Relaxed structures from a DFT study of SiH2Br adsorbed on Si-terminated C49-TiSi2(021) (axes a < c < b)

They can include metastable forms and reference structures, such as a clean host or a free molecule. Learned potentials proposed many of the starting structures, and made any amorphous part.

A slab (BrH2Si61Ti30), relaxed in rev-vdW-DF2 with the first 50 atoms held:
94
Lattice="11.7086 0 0 -1.6479 11.592 0 0 0 25" pbc="T T F"
Si 1.822 2.099 6
Si 10.859 4.418 6
Si 8.188 6.736 6
Si 5.517 9.055 6
Si 2.845 11.373 6
Si 8.806 2.053 6.371
Si 6.135 4.371 6.371
Si 3.464 6.689 6.371
Si 0.793 9.008 6.371
Si 9.83 11.326 6.371
Ti 7.108 0.096 7.026
Ti 4.437 2.414 7.026
Ti 1.766 4.732 7.026
Ti -0.906 7.051 7.026
Ti 8.132 9.369 7.026
Ti 11.299 2.226 7.299
Ti 8.627 4.544 7.299
Ti 5.956 6.863 7.299
Ti 3.285 9.181 7.299
Ti 0.614 11.499 7.299
Si 9.6 0.269 7.954
Si 6.929 2.587 7.954
Si 4.258 4.906 7.954
Si 1.586 7.224 7.954
Si -1.085 9.543 7.954
Si 4.876 0.222 8.325
Si 2.205 2.541 8.325
Si -0.466 4.859 8.325
Si 8.571 7.177 8.325
Si 5.9 9.496 8.325
Si 0.732 0.844 9.162
Si 9.77 3.162 9.162
Si 7.098 5.481 9.162
Si 4.427 7.799 9.162
Si 1.756 10.117 9.162
Si 7.717 0.797 9.533
Si 5.045 3.115 9.533
Si 2.374 5.434 9.533
Si -0.297 7.752 9.533
Si 8.74 10.07 9.533
Ti 3.347 1.158 10.188
Ti 0.676 3.477 10.188
Ti 9.713 5.795 10.188
Ti 7.042 8.114 10.188
Ti 4.371 10.432 10.188
Ti 10.209 0.97 10.46
Ti 7.538 3.289 10.46
Ti 4.866 5.607 10.46
Ti 2.195 7.926 10.46
Ti -0.476 10.244 10.46
Si 5.844 1.339 11.136
Si 0.502 5.976 11.136
Si 9.538 8.29 11.133
Si 6.866 10.61 11.132
Si 3.178 3.661 11.152
Si 1.112 1.282 11.482
Si 10.177 3.638 11.504
Si 7.508 5.957 11.511
Si 4.842 8.272 11.51
Si 2.169 10.588 11.504
Si 8.698 1.94 12.317
Si 6.036 4.26 12.326
Si 3.369 6.576 12.324
Si 0.697 8.885 12.317
Si 9.722 11.201 12.328
Si 3.938 1.826 12.847
Si 1.252 4.153 12.843
Si 10.287 6.463 12.808
Si 7.62 8.78 12.803
Si 4.955 11.094 12.802
Ti 11.214 2.17 13.311
Ti 8.584 4.487 13.325
Ti 5.911 6.812 13.342
Ti 3.235 9.133 13.321
Ti 0.571 11.41 13.314
Ti 6.461 2.044 13.618
Ti 1.118 6.683 13.617
Ti 10.154 9.003 13.611
Ti 7.486 11.32 13.612
Ti 3.815 4.396 13.662
Si 1.964 2.269 14.253
Si 4.81 0.093 14.36
Si -0.579 4.774 14.366
Si 8.485 7.091 14.366
Si 5.826 9.402 14.365
Si 8.889 2.142 14.631
Si 6.274 4.47 14.633
Si 3.547 6.847 14.63
Si 0.871 9.103 14.632
Si 9.924 11.432 14.644
H 3.813 4.388 15.631
Si 2.756 3.351 16.126
H 1.787 4.165 16.908
Br 3.937 2.096 17.554

A slab (BrH2Si61Ti30), relaxed in rev-vdW-DF2 with the first 50 atoms held:
94
Lattice="11.7086 0 0 -1.6479 11.592 0 0 0 25" pbc="T T F"
Si 1.822 2.099 6
Si 10.859 4.418 6
Si 8.188 6.736 6
Si 5.517 9.055 6
Si 2.845 11.373 6
Si 8.806 2.053 6.371
Si 6.135 4.371 6.371
Si 3.464 6.689 6.371
Si 0.793 9.008 6.371
Si 9.83 11.326 6.371
Ti 7.108 0.096 7.026
Ti 4.437 2.414 7.026
Ti 1.766 4.732 7.026
Ti -0.906 7.051 7.026
Ti 8.132 9.369 7.026
Ti 11.299 2.226 7.299
Ti 8.627 4.544 7.299
Ti 5.956 6.863 7.299
Ti 3.285 9.181 7.299
Ti 0.614 11.499 7.299
Si 9.6 0.269 7.954
Si 6.929 2.587 7.954
Si 4.258 4.906 7.954
Si 1.586 7.224 7.954
Si -1.085 9.543 7.954
Si 4.876 0.222 8.325
Si 2.205 2.541 8.325
Si -0.466 4.859 8.325
Si 8.571 7.177 8.325
Si 5.9 9.496 8.325
Si 0.732 0.844 9.162
Si 9.77 3.162 9.162
Si 7.098 5.481 9.162
Si 4.427 7.799 9.162
Si 1.756 10.117 9.162
Si 7.717 0.797 9.533
Si 5.045 3.115 9.533
Si 2.374 5.434 9.533
Si -0.297 7.752 9.533
Si 8.74 10.07 9.533
Ti 3.347 1.158 10.188
Ti 0.676 3.477 10.188
Ti 9.713 5.795 10.188
Ti 7.042 8.114 10.188
Ti 4.371 10.432 10.188
Ti 10.209 0.97 10.46
Ti 7.538 3.289 10.46
Ti 4.866 5.607 10.46
Ti 2.195 7.926 10.46
Ti -0.476 10.244 10.46
Si 5.843 1.338 11.135
Si 3.18 3.655 11.132
Si 0.502 5.975 11.136
Si 9.537 8.299 11.132
Si 6.868 10.611 11.135
Si 1.147 1.314 11.509
Si 10.157 3.609 11.485
Si 7.505 5.957 11.509
Si 4.847 8.282 11.514
Si 2.175 10.601 11.514
Si 8.703 1.933 12.326
Si 6.032 4.263 12.324
Si 3.381 6.586 12.318
Si 0.702 8.911 12.318
Si 9.737 11.208 12.324
Si 3.926 1.821 12.815
Si 1.278 4.137 12.828
Si 10.282 6.484 12.827
Si 7.617 8.781 12.815
Si 4.953 11.103 12.807
Ti 11.253 2.152 13.313
Ti 8.56 4.489 13.312
Ti 5.906 6.808 13.337
Ti 3.244 9.134 13.335
Ti 0.567 11.442 13.337
Ti 6.465 2.051 13.619
Ti 3.782 4.366 13.618
Ti 1.14 6.709 13.556
Ti 10.156 8.996 13.618
Ti 7.487 11.326 13.619
Si -0.629 4.672 14.237
Si 4.806 0.124 14.366
Si 2.125 2.424 14.37
Si 8.467 7.082 14.37
Si 5.812 9.412 14.366
Si 8.906 2.167 14.648
Si 6.218 4.465 14.639
Si 3.538 6.786 14.636
Si 0.878 9.094 14.636
Si 9.912 11.422 14.639
Si -0.315 5.039 16.535
H 1.081 4.779 16.985
H -0.779 6.383 16.982
Br 10.084 3.525 17.602

A slab (BrH2Si61Ti30), relaxed in rev-vdW-DF2 with the first 50 atoms held:
94
Lattice="11.7086 0 0 -1.6479 11.592 0 0 0 25" pbc="T T F"
Si 1.822 2.099 6
Si 10.859 4.418 6
Si 8.188 6.736 6
Si 5.517 9.055 6
Si 2.845 11.373 6
Si 8.806 2.053 6.371
Si 6.135 4.371 6.371
Si 3.464 6.689 6.371
Si 0.793 9.008 6.371
Si 9.83 11.326 6.371
Ti 7.108 0.096 7.026
Ti 4.437 2.414 7.026
Ti 1.766 4.732 7.026
Ti -0.906 7.051 7.026
Ti 8.132 9.369 7.026
Ti 11.299 2.226 7.299
Ti 8.627 4.544 7.299
Ti 5.956 6.863 7.299
Ti 3.285 9.181 7.299
Ti 0.614 11.499 7.299
Si 9.6 0.269 7.954
Si 6.929 2.587 7.954
Si 4.258 4.906 7.954
Si 1.586 7.224 7.954
Si -1.085 9.543 7.954
Si 4.876 0.222 8.325
Si 2.205 2.541 8.325
Si -0.466 4.859 8.325
Si 8.571 7.177 8.325
Si 5.9 9.496 8.325
Si 0.732 0.844 9.162
Si 9.77 3.162 9.162
Si 7.098 5.481 9.162
Si 4.427 7.799 9.162
Si 1.756 10.117 9.162
Si 7.717 0.797 9.533
Si 5.045 3.115 9.533
Si 2.374 5.434 9.533
Si -0.297 7.752 9.533
Si 8.74 10.07 9.533
Ti 3.347 1.158 10.188
Ti 0.676 3.477 10.188
Ti 9.713 5.795 10.188
Ti 7.042 8.114 10.188
Ti 4.371 10.432 10.188
Ti 10.209 0.97 10.46
Ti 7.538 3.289 10.46
Ti 4.866 5.607 10.46
Ti 2.195 7.926 10.46
Ti -0.476 10.244 10.46
Si 5.844 1.34 11.136
Si 3.172 3.654 11.132
Si 0.5 5.973 11.132
Si 9.539 8.293 11.136
Si 6.872 10.616 11.153
Si 1.142 1.32 11.511
Si 10.184 3.635 11.51
Si 7.511 5.952 11.504
Si 4.807 8.238 11.482
Si 2.163 10.593 11.504
Si 8.711 1.939 12.324
Si 6.04 4.249 12.318
Si 3.357 6.565 12.328
Si 0.685 8.896 12.317
Si 9.73 11.216 12.326
Si 3.921 1.827 12.809
Si 1.255 4.144 12.801
Si 10.297 6.457 12.803
Si 7.633 8.781 12.847
Si 4.947 11.109 12.843
Ti 11.254 2.176 13.342
Ti 8.577 4.497 13.321
Ti 5.913 6.774 13.314
Ti 3.201 9.126 13.311
Ti 0.571 11.443 13.325
Ti 6.461 2.046 13.617
Ti 3.788 4.366 13.61
Ti 1.12 6.683 13.611
Ti 10.156 9.001 13.617
Ti 7.51 11.352 13.665
Si 5.66 9.225 14.254
Si 4.764 0.136 14.367
Si 2.118 2.456 14.366
Si -0.538 4.764 14.365
Si 8.506 7.048 14.362
Si 8.89 2.212 14.628
Si 6.213 4.466 14.632
Si 3.558 6.796 14.644
Si 0.876 9.098 14.631
Si 9.971 11.427 14.633
H 7.529 11.329 15.633
Si 6.446 10.314 16.123
H 5.474 11.143 16.885
Br 7.612 9.066 17.569

A slab (BrH2Si61Ti30), relaxed in rev-vdW-DF2 with the first 50 atoms held:
94
Lattice="11.7086 0 0 -1.6479 11.592 0 0 0 25" pbc="T T F"
Si 1.822 2.099 6
Si 10.859 4.418 6
Si 8.188 6.736 6
Si 5.517 9.055 6
Si 2.845 11.373 6
Si 8.806 2.053 6.371
Si 6.135 4.371 6.371
Si 3.464 6.689 6.371
Si 0.793 9.008 6.371
Si 9.83 11.326 6.371
Ti 7.108 0.096 7.026
Ti 4.437 2.414 7.026
Ti 1.766 4.732 7.026
Ti -0.906 7.051 7.026
Ti 8.132 9.369 7.026
Ti 11.299 2.226 7.299
Ti 8.627 4.544 7.299
Ti 5.956 6.863 7.299
Ti 3.285 9.181 7.299
Ti 0.614 11.499 7.299
Si 9.6 0.269 7.954
Si 6.929 2.587 7.954
Si 4.258 4.906 7.954
Si 1.586 7.224 7.954
Si -1.085 9.543 7.954
Si 4.876 0.222 8.325
Si 2.205 2.541 8.325
Si -0.466 4.859 8.325
Si 8.571 7.177 8.325
Si 5.9 9.496 8.325
Si 0.732 0.844 9.162
Si 9.77 3.162 9.162
Si 7.098 5.481 9.162
Si 4.427 7.799 9.162
Si 1.756 10.117 9.162
Si 7.717 0.797 9.533
Si 5.045 3.115 9.533
Si 2.374 5.434 9.533
Si -0.297 7.752 9.533
Si 8.74 10.07 9.533
Ti 3.347 1.158 10.188
Ti 0.676 3.477 10.188
Ti 9.713 5.795 10.188
Ti 7.042 8.114 10.188
Ti 4.371 10.432 10.188
Ti 10.209 0.97 10.46
Ti 7.538 3.289 10.46
Ti 4.866 5.607 10.46
Ti 2.195 7.926 10.46
Ti -0.476 10.244 10.46
Si 5.85 1.337 11.133
Si 3.174 3.659 11.139
Si 0.501 5.978 11.135
Si 9.539 8.291 11.134
Si 6.865 10.611 11.134
Si 1.12 1.29 11.485
Si 10.178 3.639 11.511
Si 7.517 5.964 11.514
Si 4.846 8.282 11.512
Si 2.17 10.588 11.508
Si 8.704 1.944 12.323
Si 6.051 4.267 12.319
Si 3.373 6.593 12.316
Si 0.7 8.89 12.323
Si 9.727 11.208 12.33
Si 3.946 1.821 12.825
Si 1.247 4.165 12.845
Si 10.287 6.463 12.811
Si 7.623 8.784 12.804
Si 4.95 11.095 12.812
Ti 11.234 2.17 13.319
Ti 8.577 4.49 13.335
Ti 5.915 6.815 13.334
Ti 3.238 9.125 13.333
Ti 0.57 11.425 13.316
Ti 6.455 2.047 13.616
Ti 3.811 4.395 13.567
Ti 1.119 6.679 13.621
Ti 10.157 9.005 13.615
Ti 7.484 11.323 13.615
Si 2.048 2.345 14.254
Si 4.796 0.107 14.366
Si -0.577 4.767 14.369
Si 8.484 7.093 14.365
Si 5.827 9.396 14.364
Si 8.888 2.146 14.637
Si 6.214 4.465 14.636
Si 3.55 6.786 14.63
Si 0.874 9.103 14.638
Si 9.924 11.438 14.643
Si 2.538 2.477 16.555
H 3.989 2.277 16.835
H 1.729 1.424 17.241
Br 1.937 4.435 17.493

A slab (BrH2Si61Ti30), relaxed in rev-vdW-DF2 with the first 50 atoms held:
94
Lattice="11.7086 0 0 -1.6479 11.592 0 0 0 25" pbc="T T F"
Si 1.822 2.099 6
Si 10.859 4.418 6
Si 8.188 6.736 6
Si 5.517 9.055 6
Si 2.845 11.373 6
Si 8.806 2.053 6.371
Si 6.135 4.371 6.371
Si 3.464 6.689 6.371
Si 0.793 9.008 6.371
Si 9.83 11.326 6.371
Ti 7.108 0.096 7.026
Ti 4.437 2.414 7.026
Ti 1.766 4.732 7.026
Ti -0.906 7.051 7.026
Ti 8.132 9.369 7.026
Ti 11.299 2.226 7.299
Ti 8.627 4.544 7.299
Ti 5.956 6.863 7.299
Ti 3.285 9.181 7.299
Ti 0.614 11.499 7.299
Si 9.6 0.269 7.954
Si 6.929 2.587 7.954
Si 4.258 4.906 7.954
Si 1.586 7.224 7.954
Si -1.085 9.543 7.954
Si 4.876 0.222 8.325
Si 2.205 2.541 8.325
Si -0.466 4.859 8.325
Si 8.571 7.177 8.325
Si 5.9 9.496 8.325
Si 0.732 0.844 9.162
Si 9.77 3.162 9.162
Si 7.098 5.481 9.162
Si 4.427 7.799 9.162
Si 1.756 10.117 9.162
Si 7.717 0.797 9.533
Si 5.045 3.115 9.533
Si 2.374 5.434 9.533
Si -0.297 7.752 9.533
Si 8.74 10.07 9.533
Ti 3.347 1.158 10.188
Ti 0.676 3.477 10.188
Ti 9.713 5.795 10.188
Ti 7.042 8.114 10.188
Ti 4.371 10.432 10.188
Ti 10.209 0.97 10.46
Ti 7.538 3.289 10.46
Ti 4.866 5.607 10.46
Ti 2.195 7.926 10.46
Ti -0.476 10.244 10.46
Si 5.845 1.338 11.131
Si 3.172 3.671 11.14
Si 0.517 5.975 11.14
Si 9.54 8.293 11.131
Si 6.869 10.612 11.145
Si 1.148 1.321 11.508
Si 10.183 3.641 11.508
Si 7.523 5.934 11.477
Si 4.818 8.249 11.508
Si 2.145 10.601 11.477
Si 8.711 1.952 12.32
Si 6.024 4.261 12.323
Si 0.7 8.882 12.323
Si 9.744 11.217 12.32
Si 3.417 6.634 12.554
Si 3.927 1.836 12.78
Si 1.243 4.13 12.782
Si 10.303 6.465 12.78
Si 7.643 8.792 12.801
Si 4.957 11.122 12.802
Ti 11.244 2.163 13.319
Ti 8.568 4.498 13.317
Ti 6.042 6.793 13.294
Ti 3.203 9.256 13.295
Ti 0.576 11.434 13.317
Ti 6.464 2.073 13.609
Ti 3.766 4.326 13.638
Ti 1.082 6.656 13.638
Ti 10.18 9.01 13.609
Ti 7.512 11.354 13.608
Si 4.783 0.175 14.327
Si 2.09 2.373 14.295
Si -0.615 4.721 14.296
Si 8.537 7.078 14.327
Si 5.916 9.513 14.465
Si 8.882 2.166 14.635
Si 6.188 4.501 14.636
Si 0.914 9.078 14.636
Si 9.931 11.417 14.635
Si 4.433 7.808 14.941
Br 2.351 5.4 15.922
Si 3.748 6.986 16.965
H 4.665 6.147 17.79
H 2.805 7.763 17.822
